Relaxed structures from a DFT study of interstitial N next to interstitial O in Si (Fd-3m)

They can include metastable forms and reference structures, such as a clean host or a free molecule. Learned potentials proposed many of the starting structures, and made any amorphous part.

A periodic cell (NOSi256, charge +1), relaxed in HSE06:
258
Lattice="-10.8781 10.8781 10.8781 10.8781 -10.8781 10.8781 10.8781 10.8781 -10.8781" pbc="T T T"
Si 10.873 10.876 -10.861
Si 12.236 9.513 -6.814
Si 9.506 12.246 -6.81
Si 13.599 8.149 -5.465
Si 8.146 8.151 -5.459
Si 10.872 10.878 -5.465
Si 5.437 5.437 -5.428
Si 6.8 6.801 -4.079
Si 12.239 6.768 -4.128
Si 4.08 9.52 -4.079
Si 9.506 9.514 -4.118
Si 6.785 12.245 -4.104
Si 4.083 14.97 -4.079
Si 4.103 4.135 -3.988
Si 13.592 5.408 -2.766
Si 10.857 8.116 -2.798
Si 8.14 10.872 -2.763
Si 5.452 2.724 -2.68
Si 10.876 2.719 -2.72
Si 16.299 2.723 -2.702
Si 8.158 5.438 -2.72
Si 2.716 5.476 -2.664
Si 5.44 8.161 -2.718
Si 2.721 10.881 -2.72
Si 5.449 13.602 -2.722
Si 2.725 16.306 -2.698
Si 12.237 9.448 -1.476
Si 9.527 1.361 -1.35
Si 14.943 1.359 -1.351
Si 12.237 4.083 -1.367
Si 14.971 6.749 -1.432
Si 9.522 6.802 -1.371
Si 1.36 9.532 -1.351
Si 6.804 9.525 -1.368
Si 4.084 12.243 -1.365
Si 9.503 12.237 -1.43
Si 1.358 14.948 -1.35
Si 4.086 1.361 -1.332
Si 20.383 1.361 -1.329
Si 1.358 4.092 -1.329
Si 6.812 4.087 -1.339
Si 17.67 4.083 -1.349
Si 4.087 6.826 -1.329
Si 1.358 20.39 -1.332
Si 10.827 10.791 -0.156
Si 13.59 8.084 -0.114
Si 5.45 -0.008 0.013
Si 10.885 -0.003 0.002
Si 16.297 0.002 0.016
Si 2.721 2.724 0.017
Si 8.171 2.723 0.01
Si 13.59 2.726 0.001
Si 19.023 2.728 0.016
Si 16.306 5.447 -0.003
Si -0.009 5.452 0.016
Si 5.447 5.45 0.012
Si 10.881 5.45 -0.004
Si 2.718 8.178 0.016
Si 8.168 8.168 -0.006
Si 5.444 10.881 -0.007
Si 2.722 13.591 0.002
Si -0.004 16.304 0.01
Si 2.727 19.025 0.013
Si 12.251 6.811 1.35
Si 14.944 -1.365 1.364
Si 20.386 -1.365 1.366
Si 1.354 1.365 1.368
Si 6.809 1.361 1.363
Si 12.24 1.361 1.358
Si 17.663 1.364 1.367
Si 4.084 4.089 1.366
Si 9.53 4.088 1.361
Si 14.949 4.089 1.358
Si 1.355 6.813 1.367
Si 6.81 6.811 1.362
Si 4.084 9.532 1.364
Si 9.533 9.527 1.36
Si 1.358 12.235 1.358
Si 6.807 12.233 1.358
Si 4.086 14.947 1.359
Si 1.359 17.666 1.363
Si 2.726 -0.007 2.713
Si 8.171 -0.003 2.714
Si 13.594 0.001 2.718
Si 19.026 0 2.717
Si -0.019 2.738 2.714
Si 5.448 2.725 2.715
Si 10.89 2.727 2.716
Si 16.305 2.729 2.72
Si 2.719 5.45 2.717
Si 8.172 5.452 2.717
Si 13.593 5.45 2.72
Si -0.01 8.17 2.72
Si 5.445 8.169 2.717
Si 10.894 8.176 2.72
Si 2.718 10.881 2.718
Si 8.164 10.881 2.724
Si -0.008 13.585 2.716
Si 5.445 13.588 2.719
Si 2.722 16.304 2.714
Si -0.006 19.027 2.715
Si 14.957 -4.086 4.086
Si 6.81 -1.368 4.065
Si 12.246 -1.364 4.076
Si 17.664 -1.362 4.07
Si 4.084 1.361 4.064
Si 9.536 1.36 4.065
Si 14.948 1.365 4.076
Si 1.351 4.091 4.068
Si 6.81 4.089 4.068
Si 12.242 4.086 4.084
Si -1.384 6.818 4.071
Si 4.081 6.811 4.07
Si 9.53 6.811 4.083
Si 1.355 9.527 4.076
Si 6.805 9.518 4.086
Si -1.367 12.233 4.084
Si 4.083 12.229 4.076
Si 1.359 14.94 4.065
Si 6.807 14.944 4.077
Si -1.37 17.665 4.068
Si 4.087 17.665 4.065
Si 9.451 12.207 4.188
Si 12.122 9.481 4.26
Si 8.166 -2.725 5.426
Si 13.598 -2.721 5.445
Si 5.448 -0.002 5.413
Si 10.894 0.002 5.426
Si 16.306 0 5.427
Si -2.734 2.733 5.42
Si 2.719 2.725 5.413
Si 8.181 2.728 5.412
Si 13.601 2.726 5.444
Si 10.884 5.445 5.445
Si -0.014 5.453 5.42
Si 5.446 5.451 5.419
Si -2.75 8.173 5.429
Si 2.719 8.17 5.427
Si 8.16 8.16 5.45
Si -0.007 10.874 5.444
Si 5.44 10.877 5.445
Si -2.726 13.591 5.445
Si 2.717 13.581 5.426
Si -0.009 16.294 5.412
Si 5.444 16.309 5.426
Si 10.863 -5.399 5.498
Si 13.597 8.149 5.504
Si -5.43 10.879 5.504
Si 8.118 13.612 5.498
Si 10.799 10.878 5.584
Si 6.829 1.358 6.75
Si 9.512 -6.793 6.831
Si 6.808 -4.089 6.78
Si 12.245 -4.055 6.836
Si 4.091 -1.372 6.762
Si 9.541 -1.364 6.773
Si 1.362 1.357 6.763
Si 12.24 1.363 6.799
Si -1.369 4.088 6.775
Si 4.083 4.091 6.76
Si 9.52 4.082 6.797
Si -4.085 6.804 6.801
Si 1.352 6.812 6.774
Si 6.796 6.797 6.799
Si 12.23 6.784 6.837
Si -6.801 9.52 6.845
Si -1.373 9.514 6.799
Si 4.077 9.517 6.8
Si -4.065 12.245 6.837
Si 1.356 12.235 6.799
Si 6.774 12.231 6.836
Si 4.083 14.934 6.773
Si -1.363 14.955 6.797
Si 9.462 9.494 6.89
Si 5.447 -2.728 8.124
Si 2.728 -0.009 8.106
Si 8.189 0.005 8.112
Si 0 2.719 8.112
Si 5.482 2.74 8.08
Si 2.726 5.457 8.115
Si 10.863 -8.144 8.205
Si 8.15 -5.431 8.174
Si 10.874 -2.702 8.176
Si 10.878 2.721 8.158
Si -2.717 5.436 8.154
Si 8.159 5.44 8.159
Si -0.005 8.148 8.156
Si 10.873 8.146 8.198
Si -5.432 8.151 8.181
Si 5.436 8.157 8.16
Si -8.16 10.879 8.2
Si -2.709 10.873 8.181
Si 2.716 10.876 8.158
Si 8.121 10.881 8.214
Si 6.848 -1.374 9.446
Si 4.149 1.36 9.402
Si 1.36 4.094 9.448
Si 9.514 -4.073 9.529
Si 9.514 1.36 9.512
Si -4.055 4.069 9.525
Si 6.795 4.075 9.507
Si -6.788 6.787 9.536
Si -1.35 6.774 9.525
Si 4.072 6.793 9.511
Si 9.51 6.785 9.539
Si -4.068 9.508 9.536
Si 1.354 9.513 9.513
Si 6.771 9.51 9.549
Si 2.806 2.77 10.722
Si 5.513 0.007 10.764
Si 8.15 -2.709 10.875
Si 10.871 0.007 10.879
Si -2.687 2.688 10.878
Si 8.147 2.716 10.874
Si -5.42 5.421 10.885
Si 0.031 5.406 10.878
Si 5.43 5.429 10.872
Si -2.702 8.139 10.885
Si 2.716 8.153 10.872
Si 8.147 8.15 10.89
Si 1.721 0.998 11.733
Si 4.021 -1.302 11.979
Si 9.485 -6.766 12.246
Si 6.723 -4.004 12.233
Si 9.508 -1.352 12.236
Si 6.786 1.346 12.228
Si -1.236 3.955 12.247
Si 4.07 4.064 12.238
Si 9.509 4.067 12.239
Si -4.027 6.746 12.244
Si 1.364 6.791 12.236
Si 6.786 6.787 12.24
Si -6.78 9.499 12.244
Si -1.35 9.511 12.237
N 2.833 -0.115 12.476
O 1.246 1.474 13.36
Si 8.106 -5.387 13.587
Si 5.314 -2.594 13.563
Si 8.147 0.004 13.598
Si 5.421 2.703 13.598
Si -2.642 5.361 13.6
Si 2.716 5.433 13.602
Si 8.145 5.425 13.595
Si -5.406 8.125 13.591
Si 0.009 8.152 13.597
Si 5.428 8.152 13.595
Si 0.038 2.681 13.859
Si 2.429 0.29 14.092
Si 6.779 -6.775 14.949
Si 4.052 -4.038 14.948
Si 6.757 -1.333 14.948
Si 6.787 4.067 14.961
Si -1.347 6.79 14.955
Si 4.116 1.475 15.138
Si 1.39 4.146 15.066
Si 5.424 -5.409 16.307
Si 2.719 2.798 16.462
Si 1.348 1.371 17.746

A periodic cell (NOSi256, charge -1), relaxed in HSE06:
258
Lattice="-10.8781 10.8781 10.8781 10.8781 -10.8781 10.8781 10.8781 10.8781 -10.8781" pbc="T T T"
Si 10.872 10.878 -10.867
Si 12.232 9.516 -6.813
Si 8.138 8.151 -5.464
Si 13.597 8.151 -5.465
Si 10.869 10.882 -5.464
Si 6.795 6.794 -4.084
Si 12.24 6.766 -4.129
Si 4.083 9.518 -4.079
Si 9.496 9.516 -4.124
Si 6.799 12.244 -4.091
Si 4.08 4.106 -4.023
Si 13.598 5.397 -2.774
Si 10.847 8.116 -2.814
Si 5.446 2.734 -2.681
Si 10.881 2.72 -2.718
Si 16.299 2.725 -2.696
Si 8.158 5.44 -2.719
Si 2.723 5.463 -2.677
Si 5.445 8.16 -2.717
Si 2.721 10.88 -2.721
Si 8.16 10.878 -2.74
Si 5.445 13.608 -2.73
Si 2.726 16.282 -2.675
Si 12.218 9.444 -1.495
Si 12.241 4.084 -1.365
Si 14.987 6.723 -1.445
Si 9.521 6.805 -1.372
Si 6.812 9.522 -1.363
Si 4.084 12.243 -1.369
Si 4.08 1.361 -1.342
Si 9.544 1.36 -1.335
Si 14.941 1.361 -1.349
Si 20.384 1.364 -1.337
Si 1.355 4.091 -1.337
Si 6.805 4.093 -1.339
Si 4.086 6.82 -1.335
Si 1.358 9.534 -1.349
Si 1.359 14.931 -1.335
Si 1.358 20.395 -1.342
Si 13.573 8.055 -0.181
Si 10.9 10.793 -0.112
Si 5.447 -0.004 0.006
Si 10.899 -0.001 0.014
Si 16.301 0.002 0.012
Si 2.719 2.725 0.011
Si 8.171 2.727 0.008
Si 13.597 2.732 0.007
Si -0.012 5.449 0.01
Si 5.449 5.456 0.017
Si 10.887 5.457 -0.004
Si 2.717 8.174 0.012
Si 8.18 8.174 0.007
Si 5.446 10.883 -0.01
Si 2.72 13.576 0.014
Si -0.008 16.304 0.008
Si 2.723 19.028 0.006
Si 12.259 6.819 1.346
Si 20.386 -1.363 1.363
Si 1.352 1.367 1.366
Si 6.807 1.362 1.359
Si 12.252 1.365 1.368
Si 17.664 1.368 1.364
Si 4.082 4.089 1.363
Si 9.531 4.093 1.358
Si 14.958 4.101 1.357
Si 1.351 6.811 1.364
Si 6.816 6.814 1.366
Si 4.086 9.529 1.357
Si 9.558 9.531 1.362
Si 1.354 12.223 1.368
Si 6.811 12.234 1.354
Si 4.086 14.945 1.358
Si 1.357 17.668 1.359
Si 2.721 -0.002 2.711
Si 8.17 -0.001 2.711
Si 13.607 0.001 2.722
Si 19.025 0.003 2.716
Si -0.019 2.738 2.708
Si 5.447 2.727 2.714
Si 10.892 2.731 2.715
Si 16.31 2.737 2.72
Si 2.716 5.45 2.716
Si 8.179 5.455 2.723
Si 13.601 5.457 2.721
Si -0.018 8.165 2.72
Si 5.449 8.175 2.716
Si 10.921 8.188 2.737
Si 2.718 10.868 2.722
Si 8.176 10.888 2.721
Si -0.012 13.583 2.715
Si 5.447 13.587 2.717
Si 2.72 16.305 2.711
Si -0.008 19.028 2.714
Si 9.524 -4.079 4.08
Si 6.806 -1.362 4.064
Si 12.254 -1.366 4.072
Si 17.659 -1.362 4.064
Si -1.372 1.372 4.067
Si 4.081 1.365 4.065
Si 9.538 1.361 4.061
Si 14.959 1.368 4.08
Si 1.347 4.091 4.067
Si 6.811 4.09 4.068
Si 12.243 4.094 4.081
Si -1.392 6.808 4.067
Si 4.081 6.816 4.064
Si 9.546 6.816 4.081
Si 1.351 9.516 4.08
Si 6.815 9.523 4.08
Si -1.375 12.232 4.081
Si 4.085 12.221 4.072
Si 1.358 14.937 4.061
Si 6.798 14.951 4.08
Si -1.371 17.664 4.067
Si 4.081 17.669 4.064
Si 9.439 12.249 4.173
Si 12.17 9.487 4.258
Si 8.163 -2.718 5.425
Si 13.601 -2.727 5.444
Si 5.446 0 5.413
Si 10.901 0.002 5.418
Si 16.315 0.002 5.435
Si -2.733 2.737 5.422
Si 2.715 2.728 5.414
Si 8.181 2.724 5.411
Si 13.601 2.73 5.44
Si -0.018 5.452 5.422
Si 5.446 5.459 5.414
Si -2.764 8.18 5.405
Si 2.717 8.16 5.435
Si 8.172 8.165 5.445
Si -0.011 10.874 5.44
Si 5.445 10.875 5.444
Si 2.717 13.574 5.418
Si -5.446 16.303 5.445
Si -0.005 16.294 5.411
Si 5.437 16.312 5.425
Si 10.859 -5.387 5.504
Si 10.886 5.443 5.455
Si 13.544 8.116 5.546
Si -5.397 10.931 5.546
Si 10.817 10.9 5.519
Si -2.724 13.59 5.455
Si 8.105 13.616 5.504
Si 6.831 1.357 6.75
Si 9.508 -6.789 6.832
Si 6.808 -4.089 6.777
Si 12.243 -4.051 6.843
Si 4.09 -1.371 6.762
Si 9.551 -1.362 6.766
Si 1.362 1.357 6.768
Si 12.243 1.364 6.795
Si -1.363 4.082 6.785
Si 4.081 4.101 6.754
Si 9.519 4.078 6.798
Si 14.963 4.101 6.788
Si -4.089 6.808 6.789
Si 1.353 6.798 6.787
Si 6.803 6.802 6.794
Si -6.804 9.523 6.819
Si -1.382 9.512 6.788
Si 4.079 9.514 6.799
Si 1.355 12.232 6.795
Si 6.77 12.232 6.843
Si 4.081 14.924 6.766
Si -1.359 14.956 6.798
Si 12.223 6.753 6.886
Si 9.491 9.517 6.855
Si -4.034 12.252 6.886
Si 5.45 -2.731 8.122
Si 2.73 -0.011 8.108
Si 8.2 -0.001 8.104
Si 0.004 2.715 8.13
Si 5.481 2.75 8.064
Si -2.722 5.441 8.145
Si 2.719 5.437 8.139
Si -0.011 8.152 8.148
Si 10.868 -8.149 8.19
Si 8.148 -5.429 8.178
Si 10.872 -2.702 8.182
Si 10.877 2.716 8.161
Si 8.157 5.439 8.159
Si -5.44 8.159 8.168
Si 5.437 8.152 8.162
Si 10.863 8.151 8.197
Si -8.161 10.88 8.179
Si -2.685 10.871 8.203
Si 2.717 10.876 8.157
Si 8.134 10.874 8.201
Si 6.874 -1.39 9.433
Si 4.152 1.379 9.383
Si 6.784 -6.785 9.538
Si 9.504 -4.065 9.538
Si -1.34 1.345 9.49
Si 9.513 1.356 9.513
Si -4.058 4.069 9.517
Si 1.374 4.059 9.49
Si 6.792 4.076 9.506
Si -6.787 6.788 9.533
Si -1.35 6.777 9.517
Si 4.075 6.785 9.515
Si 9.504 6.792 9.539
Si -4.069 9.506 9.533
Si 1.354 9.513 9.509
Si 6.777 9.511 9.543
Si 5.542 0.024 10.697
Si 2.804 2.697 10.766
Si 8.148 -8.147 10.888
Si 5.455 -5.406 10.901
Si 8.125 -2.736 10.901
Si 10.865 0 10.885
Si -2.689 2.699 10.874
Si 8.14 2.71 10.874
Si -5.421 5.424 10.883
Si 0.02 5.408 10.874
Si 5.423 5.417 10.885
Si -2.705 8.14 10.883
Si 8.141 8.148 10.895
Si 2.714 8.151 10.868
Si 4.027 -1.308 11.816
Si 1.746 0.973 11.937
Si 9.485 -6.766 12.249
Si 9.496 -1.361 12.235
Si 6.778 1.338 12.224
Si 4.066 4.039 12.24
Si 9.504 4.066 12.236
Si -4.049 6.768 12.246
Si 1.363 6.786 12.232
Si 6.783 6.781 12.244
Si -6.789 9.508 12.239
Si -1.348 9.511 12.236
Si 4.068 9.511 12.235
Si 6.664 -3.945 12.316
Si -1.297 4.016 12.253
N 2.894 -0.176 12.499
O 1.078 1.64 13.269
Si 8.098 -5.379 13.564
Si 5.116 -2.397 13.629
Si 8.14 -0.004 13.599
Si 5.409 2.676 13.615
Si -2.679 5.398 13.602
Si 2.709 5.421 13.599
Si 8.142 5.418 13.602
Si -5.421 8.14 13.589
Si 5.422 8.148 13.594
Si 0.01 8.15 13.595
Si -0.02 2.739 13.808
Si 3.197 -0.478 14.206
Si 6.789 -6.767 14.945
Si 4.02 -4.008 14.962
Si 6.727 -1.301 14.962
Si 6.781 4.051 14.959
Si 4.074 6.782 14.958
Si 4.11 1.427 15.136
Si 1.348 4.158 15.051
Si 5.417 -5.395 16.283
Si 2.697 2.78 16.397
Si 1.346 1.373 17.717

A periodic cell (NOSi256, charge +1), relaxed in DD-r2SCAN (8.5% exact exchange):
258
Lattice="-10.8755 10.8755 10.8755 10.8755 -10.8755 10.8755 10.8755 10.8755 -10.8755" pbc="T T T"
Si 10.87 10.873 -10.858
Si 12.233 9.511 -6.811
Si 9.504 12.243 -6.808
Si 8.144 8.149 -5.457
Si 13.596 8.146 -5.464
Si 10.869 10.875 -5.463
Si 5.436 5.435 -5.427
Si 6.799 6.799 -4.077
Si 12.236 6.767 -4.126
Si 4.08 9.518 -4.077
Si 9.504 9.511 -4.116
Si 6.784 12.241 -4.102
Si 4.082 14.966 -4.078
Si 4.102 4.133 -3.988
Si 13.589 5.407 -2.764
Si 10.855 8.114 -2.796
Si 8.139 10.869 -2.761
Si 5.45 2.723 -2.679
Si 10.873 2.718 -2.719
Si 16.295 2.722 -2.7
Si 8.156 5.436 -2.718
Si 2.716 5.473 -2.664
Si 5.439 8.159 -2.717
Si 2.72 10.878 -2.718
Si 5.448 13.599 -2.72
Si 2.724 16.302 -2.696
Si 12.234 9.447 -1.474
Si 12.235 4.082 -1.366
Si 14.967 6.747 -1.431
Si 9.52 6.8 -1.37
Si 6.803 9.522 -1.366
Si 4.083 12.239 -1.364
Si 9.5 12.234 -1.43
Si 4.085 1.361 -1.331
Si 9.525 1.36 -1.349
Si 14.94 1.358 -1.35
Si 20.379 1.361 -1.328
Si 1.357 4.091 -1.328
Si 6.81 4.086 -1.338
Si 17.666 4.082 -1.348
Si 4.086 6.824 -1.328
Si 1.36 9.529 -1.35
Si 1.358 14.944 -1.349
Si 1.358 20.384 -1.331
Si 10.826 10.791 -0.153
Si 13.588 8.083 -0.113
Si 5.449 -0.008 0.014
Si 10.882 -0.003 0.003
Si 16.294 0.001 0.016
Si 2.72 2.724 0.018
Si 8.169 2.722 0.011
Si 13.587 2.725 0.001
Si 19.019 2.727 0.017
Si 5.446 5.449 0.012
Si 10.879 5.449 -0.003
Si 16.302 5.446 -0.003
Si -0.009 5.45 0.017
Si 2.717 8.176 0.016
Si 8.167 8.166 -0.005
Si 5.443 10.878 -0.006
Si 2.721 13.587 0.003
Si -0.004 16.3 0.011
Si 2.726 19.02 0.014
Si 12.249 6.81 1.35
Si 14.94 -1.365 1.364
Si 20.382 -1.365 1.366
Si 1.354 1.364 1.368
Si 6.808 1.36 1.363
Si 12.237 1.361 1.359
Si 17.658 1.363 1.367
Si 4.083 4.088 1.366
Si 9.528 4.087 1.361
Si 14.945 4.087 1.358
Si 1.355 6.811 1.367
Si 6.81 6.81 1.362
Si 4.084 9.529 1.364
Si 9.532 9.526 1.361
Si 1.358 12.232 1.359
Si 6.805 12.23 1.358
Si 4.085 14.943 1.359
Si 1.358 17.662 1.363
Si 2.725 -0.007 2.713
Si 8.169 -0.003 2.714
Si 13.591 0 2.718
Si 19.021 0 2.717
Si -0.018 2.737 2.714
Si 5.447 2.724 2.715
Si 10.888 2.726 2.716
Si 16.301 2.728 2.72
Si 2.718 5.448 2.717
Si 13.59 5.449 2.72
Si 8.17 5.451 2.717
Si -0.01 8.168 2.72
Si 5.445 8.167 2.717
Si 10.893 8.175 2.72
Si 2.718 10.878 2.718
Si 8.163 10.879 2.724
Si -0.008 13.581 2.716
Si 5.444 13.584 2.719
Si 2.721 16.3 2.714
Si -0.006 19.022 2.715
Si 14.953 -4.086 4.086
Si 6.809 -1.368 4.065
Si 12.244 -1.364 4.075
Si 17.66 -1.362 4.07
Si 4.083 1.361 4.064
Si 9.533 1.36 4.065
Si 14.945 1.364 4.076
Si 1.351 4.089 4.067
Si 6.809 4.088 4.068
Si 12.239 4.085 4.083
Si -1.383 6.816 4.071
Si 4.081 6.809 4.07
Si 9.529 6.809 4.082
Si 1.354 9.524 4.076
Si 6.804 9.516 4.086
Si -1.367 12.23 4.083
Si 4.082 12.226 4.075
Si 1.358 14.936 4.065
Si 6.806 14.94 4.077
Si -1.369 17.66 4.068
Si 4.086 17.66 4.065
Si 9.45 12.205 4.187
Si 12.123 9.479 4.259
Si 8.164 -2.725 5.425
Si 13.595 -2.721 5.444
Si 5.447 -0.003 5.412
Si 10.892 0.002 5.425
Si 16.302 0 5.427
Si -2.733 2.732 5.419
Si 2.719 2.724 5.413
Si 8.179 2.727 5.412
Si 13.598 2.725 5.443
Si 5.445 5.45 5.418
Si 10.882 5.443 5.444
Si -0.013 5.451 5.419
Si -2.748 8.171 5.429
Si 2.718 8.167 5.427
Si 8.159 8.158 5.449
Si -0.007 10.872 5.443
Si 5.439 10.874 5.444
Si -2.725 13.588 5.444
Si 2.716 13.578 5.425
Si -0.008 16.29 5.412
Si 5.443 16.305 5.425
Si 10.861 -5.399 5.498
Si 13.594 8.146 5.504
Si -5.428 10.875 5.504
Si 8.117 13.608 5.498
Si 10.799 10.875 5.582
Si 6.827 1.357 6.75
Si 9.51 -6.792 6.83
Si 6.807 -4.088 6.779
Si 12.242 -4.054 6.835
Si 4.09 -1.372 6.76
Si 9.539 -1.364 6.772
Si 1.361 1.357 6.762
Si 12.237 1.362 6.798
Si -1.368 4.086 6.774
Si 4.082 4.09 6.759
Si 9.518 4.08 6.796
Si -4.083 6.802 6.8
Si 1.352 6.81 6.773
Si 6.795 6.795 6.798
Si 12.228 6.782 6.836
Si -6.799 9.517 6.844
Si -1.372 9.512 6.798
Si 4.076 9.514 6.799
Si -4.064 12.241 6.836
Si 1.356 12.232 6.798
Si 6.772 12.227 6.835
Si 4.082 14.93 6.772
Si -1.362 14.951 6.796
Si 9.461 9.492 6.887
Si 5.446 -2.728 8.123
Si 2.727 -0.009 8.104
Si 8.187 0.005 8.111
Si 0 2.719 8.111
Si 5.479 2.739 8.08
Si 2.725 5.455 8.114
Si 10.861 -8.142 8.204
Si 8.148 -5.43 8.172
Si 10.872 -2.702 8.175
Si 10.876 2.72 8.157
Si -2.716 5.434 8.152
Si 8.157 5.438 8.157
Si -5.431 8.149 8.18
Si -0.005 8.146 8.155
Si 10.87 8.143 8.197
Si 5.435 8.154 8.159
Si -8.158 10.876 8.199
Si -2.708 10.87 8.179
Si 2.715 10.873 8.157
Si 8.12 10.878 8.212
Si 6.846 -1.374 9.445
Si 4.146 1.36 9.402
Si 1.36 4.093 9.446
Si 9.512 -4.072 9.527
Si 9.512 1.359 9.51
Si -4.054 4.068 9.524
Si 6.794 4.074 9.506
Si -6.787 6.785 9.534
Si -1.349 6.772 9.524
Si 4.071 6.791 9.509
Si 9.507 6.783 9.538
Si -4.067 9.505 9.534
Si 1.355 9.511 9.511
Si 6.77 9.508 9.547
Si 2.803 2.768 10.722
Si 5.511 0.006 10.762
Si 8.148 -2.708 10.873
Si 10.869 0.007 10.877
Si -2.686 2.687 10.876
Si 8.145 2.715 10.872
Si -5.418 5.419 10.883
Si 0.031 5.405 10.876
Si 5.428 5.427 10.87
Si -2.701 8.136 10.883
Si 8.145 8.148 10.888
Si 2.716 8.151 10.87
Si 1.719 0.999 11.734
Si 4.02 -1.301 11.978
Si 9.483 -6.765 12.243
Si 6.721 -4.003 12.231
Si 9.506 -1.352 12.234
Si 6.784 1.345 12.225
Si -1.234 3.953 12.244
Si 4.068 4.061 12.236
Si 9.507 4.065 12.237
Si -4.026 6.744 12.242
Si 1.364 6.788 12.234
Si 6.784 6.784 12.238
Si -6.778 9.496 12.242
Si -1.349 9.508 12.235
N 2.832 -0.114 12.472
O 1.246 1.472 13.36
Si 8.104 -5.386 13.585
Si 5.312 -2.593 13.562
Si 8.145 0.003 13.596
Si 5.419 2.7 13.595
Si -2.641 5.359 13.597
Si 2.715 5.431 13.6
Si 8.143 5.423 13.592
Si -5.404 8.122 13.589
Si 0.009 8.149 13.594
Si 5.426 8.149 13.592
Si 0.039 2.679 13.855
Si 2.431 0.287 14.089
Si 6.777 -6.774 14.946
Si 4.051 -4.037 14.946
Si 6.756 -1.333 14.946
Si 6.785 4.065 14.957
Si -1.346 6.788 14.952
Si 4.115 1.471 15.134
Si 1.389 4.143 15.062
Si 5.423 -5.409 16.304
Si 2.718 2.795 16.457
Si 1.348 1.371 17.742
